Relaxed structures: P21/m MoTe2(001) on R-3 ZnSnF6(01-12)

5 cells of MoTe2(001) on 4 of ZnSnF6(01-12), with [1-10] along [20-2-1]; the film is strained by +2.6% and −3.5% in the plane and +1.1% along its normal. The learned potential PET-MAD placed the film on the substrate, for up to three pairs of terminations. DFT then relaxed up to 6 Å on each side of the interface, with the rest of the substrate held and the rest of the film rigid, and the same atoms of each slab alone.

The interface (120 F, 20 Mo, 20 Sn, 40 Te and 20 Zn atoms), relaxed in r2SCAN+rVV10:
220
Lattice="5 5.4848 0 -10.0001 10.9695 0 0 0 46.08" pbc="T T F"
F -1.791 4.758 7.11
F 3.209 4.758 7.11
F -6.791 10.243 7.11
F -1.791 10.243 7.11
F 1.49 2.898 8.362
F -4.153 5.644 8.419
F 0.847 5.644 8.419
F -3.511 8.383 8.362
F 1.49 8.383 8.362
F -9.153 11.128 8.419
F -4.153 11.128 8.419
F -3.511 13.868 8.362
Sn -2.523 4.571 8.854
Sn 2.477 4.571 8.854
Sn -7.523 10.056 8.854
Sn -2.523 10.056 8.854
Zn 0.011 1.805 9.054
Zn -4.989 7.29 9.054
Zn 0.011 7.29 9.054
Zn -4.989 12.774 9.054
F -0.963 3.456 9.436
F -1.631 6.272 9.448
F 3.369 6.272 9.448
F -5.963 8.941 9.436
F -0.963 8.941 9.436
F -6.631 11.757 9.448
F -1.631 11.757 9.448
F -5.963 14.426 9.436
F -3.174 4.374 10.727
F 1.826 4.374 10.727
F -8.174 9.859 10.727
F -3.174 9.859 10.727
F 0.788 1.616 10.87
F -4.212 7.101 10.87
F 0.788 7.101 10.87
F -4.212 12.585 10.87
F -1.593 2.421 12.108
F -0.874 5.192 12.103
F 4.126 5.192 12.103
F -6.593 7.906 12.108
F -1.593 7.906 12.108
F -5.874 10.677 12.103
F -0.874 10.677 12.103
F -6.593 13.39 12.108
Sn 0 1.39 12.659
Zn -2.5 4.132 12.659
Zn 2.5 4.132 12.659
Sn -5 6.875 12.659
Sn 0 6.875 12.659
Zn -7.5 9.617 12.659
Zn -2.5 9.617 12.659
Sn -5 12.359 12.659
F 0.87 3.082 13.206
F -3.391 5.856 13.201
F 1.609 5.856 13.201
F -4.13 8.567 13.206
F 0.87 8.567 13.206
F -8.391 11.341 13.201
F -3.391 11.341 13.201
F -4.13 14.052 13.206
F -0.739 1.165 14.482
F -1.761 3.894 14.518
F 3.239 3.894 14.518
F -5.739 6.649 14.482
F -0.739 6.649 14.482
F -6.761 9.379 14.518
F -1.761 9.379 14.518
F -5.739 12.134 14.482
F 1.63 1.977 15.794
F -4.109 4.687 15.799
F 0.891 4.687 15.799
F -3.37 7.462 15.794
F 1.63 7.462 15.794
F -9.109 10.172 15.799
F -4.109 10.172 15.799
F -3.37 12.946 15.794
Zn 0 0.927 16.341
Sn -2.5 3.669 16.341
Sn 2.5 3.669 16.341
Zn -5 6.411 16.341
Zn 0 6.411 16.341
Sn -7.5 9.154 16.341
Sn -2.5 9.154 16.341
Zn -5 11.896 16.341
F -0.891 2.651 16.883
F -1.63 5.361 16.888
F 3.37 5.361 16.888
F -5.891 8.135 16.883
F -0.891 8.135 16.883
F -6.63 10.846 16.888
F -1.63 10.846 16.888
F -5.891 13.62 16.883
F 1.761 3.444 18.163
F -4.261 6.173 18.2
F 0.739 6.173 18.2
F -3.239 8.928 18.163
F 1.761 8.928 18.163
F -9.261 11.658 18.2
F -4.261 11.658 18.2
F -3.239 14.413 18.163
F -0.87 4.256 19.476
F -1.609 6.966 19.481
F 3.391 6.966 19.481
F -5.87 9.741 19.476
F -0.87 9.741 19.476
F -6.609 12.451 19.481
F -1.609 12.451 19.481
F -5.87 15.225 19.476
Sn 0 0.463 20.001
Zn 2.504 3.201 20.049
Sn -5 5.946 20.004
Sn 0 5.946 20.004
Zn -7.498 8.689 20.038
Sn -5.001 11.43 19.998
Zn -2.493 3.199 20.061
Zn -2.493 8.685 20.055
F -8.399 10.412 20.545
F 0.872 2.14 20.581
F -3.416 4.912 20.58
F 1.583 4.912 20.582
F -4.118 7.615 20.586
F 0.873 7.62 20.583
F -3.417 10.396 20.58
F -4.119 13.1 20.583
F -0.773 5.707 21.811
F 4.21 5.738 21.795
F -5.792 11.197 21.791
F -0.775 11.197 21.809
F -6.75 8.42 21.912
F -6.796 13.94 21.949
F -1.823 2.974 21.985
F -1.803 8.427 21.97
F -4.009 14.85 22.976
F 1.641 6.521 23.233
F -8.333 12.007 23.211
F -3.339 11.992 23.223
F -3.388 6.527 23.281
F -4.037 9.293 23.265
F 1.016 3.835 23.361
F 0.975 9.35 23.368
Zn -0.005 5.487 23.613
Zn -9.982 10.97 23.579
Zn -4.997 10.953 23.574
Zn -0.05 11.018 23.631
Sn -7.518 8.261 23.73
Sn -2.457 8.211 23.833
Sn -7.402 13.676 23.818
Sn -2.458 2.718 23.853
F -5.773 12.612 24.219
F -0.82 1.644 24.262
F 3.592 4.364 24.343
F -0.837 7.14 24.275
F -5.952 7.162 24.322
F -6.499 9.891 24.279
F -1.504 9.898 24.333
F -1.457 4.379 24.372
F -3.496 13.808 25.365
F 1.952 2.382 25.578
F 1.832 7.919 25.596
F -3.18 8.039 25.588
Te 0.332 3.156 27.913
Te -0.624 6.426 27.929
Te -8.616 10.796 27.891
Te -1.59 9.714 27.968
Te -2.574 12.962 27.978
Te -3.09 3.747 28.54
Te 2.91 5.92 28.467
Te -5.06 10.28 28.514
Te -6.064 13.591 28.475
Te -4.082 6.993 28.551
Mo 0.252 1.308 29.843
Mo -0.754 4.606 29.897
Mo -1.74 7.871 29.906
Mo -2.741 11.147 29.932
Mo -3.743 14.464 29.868
Mo 1.925 3.743 30.029
Mo -7.073 11.412 30.037
Mo 0.931 7.036 30.062
Mo -6.068 8.106 30.111
Mo -0.079 10.321 30.127
Te -1.734 2.409 31.419
Te -4.762 12.297 31.42
Te -5.749 15.585 31.391
Te -2.733 5.709 31.467
Te -3.74 8.988 31.466
Te 0.822 5.196 32.016
Te -7.218 9.606 32.024
Te -8.207 12.882 31.988
Te -0.194 8.469 32.056
Te -1.214 11.781 32.084
Te -0.743 0.927 35.038
Te -1.743 4.218 35.038
Te -2.743 7.508 35.038
Te -3.743 10.799 35.038
Te -4.743 14.09 35.038
Te 1.747 3.662 35.636
Te 0.747 6.953 35.636
Te -6.253 8.05 35.636
Te -0.253 10.244 35.636
Te -7.253 11.341 35.636
Mo -0.585 2.771 36.994
Mo -1.585 6.061 36.994
Mo -2.585 9.352 36.994
Mo -3.585 12.643 36.994
Mo -4.585 15.934 36.994
Mo -3.249 3.597 37.192
Mo 2.751 5.79 37.192
Mo -4.249 6.888 37.192
Mo -5.249 10.178 37.192
Mo -6.249 13.469 37.192
Te 1.428 1.613 38.572
Te 0.428 4.904 38.572
Te -0.572 8.194 38.572
Te -7.572 9.291 38.572
Te -1.572 11.485 38.572
Te 3.916 4.342 39.149
Te -3.084 5.439 39.149
Te 2.916 7.633 39.149
Te -4.084 8.73 39.149
Te -5.084 12.021 39.149

The strained slab of P21/m MoTe2(001) alone (20 Mo and 40 Te atoms), relaxed in r2SCAN+rVV10:
60
Lattice="5 5.4848 0 -10.0001 10.9695 0 0 0 25.6" pbc="T T F"
Te 0.351 3.137 7.189
Te -0.649 6.428 7.189
Te -1.648 9.718 7.189
Te -8.649 10.816 7.189
Te -2.649 13.009 7.19
Te -3.112 3.725 7.768
Te 2.889 5.919 7.768
Te -4.111 7.016 7.767
Te -5.112 10.307 7.768
Te -6.111 13.598 7.766
Mo 0.218 1.308 9.146
Mo -0.782 4.599 9.146
Mo -1.782 7.891 9.146
Mo -2.782 11.18 9.147
Mo -3.782 14.473 9.146
Mo 1.889 3.751 9.329
Mo 0.889 7.043 9.329
Mo -6.111 8.138 9.329
Mo -0.111 10.335 9.329
Mo -7.112 11.433 9.328
Te -1.783 2.433 10.694
Te 4.217 4.627 10.694
Te -2.783 5.724 10.694
Te -3.783 9.014 10.695
Te -4.783 12.306 10.694
Te 0.762 5.216 11.288
Te -0.237 8.508 11.288
Te -7.237 9.605 11.287
Te -1.238 11.798 11.29
Te -8.239 12.896 11.289
Te -0.651 0.979 14.229
Te -1.651 4.27 14.229
Te -2.651 7.561 14.229
Te -3.651 10.852 14.229
Te -4.651 14.143 14.229
Te 1.838 3.715 14.827
Te 0.838 7.006 14.827
Te -6.162 8.102 14.827
Te -0.162 10.296 14.827
Te -7.162 11.393 14.827
Mo -0.494 2.823 16.185
Mo -1.494 6.114 16.185
Mo -2.494 9.405 16.185
Mo -9.494 10.502 16.185
Mo -3.494 12.696 16.185
Mo -3.157 3.649 16.383
Mo 2.843 5.843 16.383
Mo -4.157 6.94 16.383
Mo -5.157 10.231 16.383
Mo -6.157 13.522 16.383
Te 1.519 1.665 17.763
Te 0.519 4.956 17.763
Te -0.48 8.247 17.763
Te -7.481 9.344 17.763
Te -1.481 11.538 17.763
Te -1.993 2.201 18.34
Te 4.008 4.395 18.34
Te -2.993 5.491 18.34
Te -3.993 8.782 18.34
Te -4.993 12.073 18.34

The strained slab of P21/m MoTe2(001) alone (20 Mo and 40 Te atoms), relaxed in r2SCAN+rVV10:
60
Lattice="5 5.4848 0 -10.0001 10.9695 0 0 0 25.6" pbc="T T F"
Te 0.701 3.239 7.185
Te -0.3 6.53 7.185
Te -1.3 9.821 7.185
Te -8.3 10.918 7.185
Te -2.299 13.112 7.185
Te -2.776 3.821 7.768
Te 3.224 6.015 7.768
Te -3.776 7.112 7.768
Te -4.776 10.403 7.768
Te -5.776 13.694 7.768
Mo 0.558 1.409 9.139
Mo -0.442 4.7 9.139
Mo -1.442 7.991 9.139
Mo -2.442 11.282 9.139
Mo -3.442 14.572 9.139
Mo 2.229 3.848 9.334
Mo 1.229 7.139 9.334
Mo -5.771 8.236 9.334
Mo 0.229 10.43 9.334
Mo -6.771 11.527 9.334
Te -1.435 2.537 10.689
Te -2.435 5.828 10.689
Te -3.435 9.119 10.689
Te -4.435 12.409 10.689
Te -5.435 15.7 10.689
Te 1.076 5.304 11.288
Te 0.076 8.595 11.288
Te -6.924 9.692 11.288
Te -0.924 11.886 11.288
Te -7.924 12.983 11.288
Te -2.527 4.053 14.233
Te 3.473 6.247 14.233
Te -3.527 7.344 14.233
Te -4.527 10.634 14.233
Te -5.527 13.925 14.233
Te 0.952 3.491 14.828
Te -0.048 6.782 14.828
Te -7.049 7.879 14.828
Te -1.048 10.073 14.828
Te -8.049 11.17 14.828
Mo -1.372 2.6 16.192
Mo -2.372 5.891 16.192
Mo -3.372 9.182 16.192
Mo -4.372 12.473 16.192
Mo -5.372 15.763 16.192
Mo 1.968 5.616 16.383
Mo -5.033 6.713 16.383
Mo 0.967 8.907 16.383
Mo -6.033 10.003 16.383
Mo -7.033 13.294 16.383
Te 0.64 1.432 17.771
Te -0.361 4.723 17.771
Te -1.361 8.014 17.771
Te -2.361 11.304 17.771
Te -3.361 14.595 17.771
Te 3.125 4.166 18.339
Te -3.875 5.263 18.339
Te 2.125 7.457 18.339
Te -4.875 8.554 18.339
Te -5.875 11.845 18.339
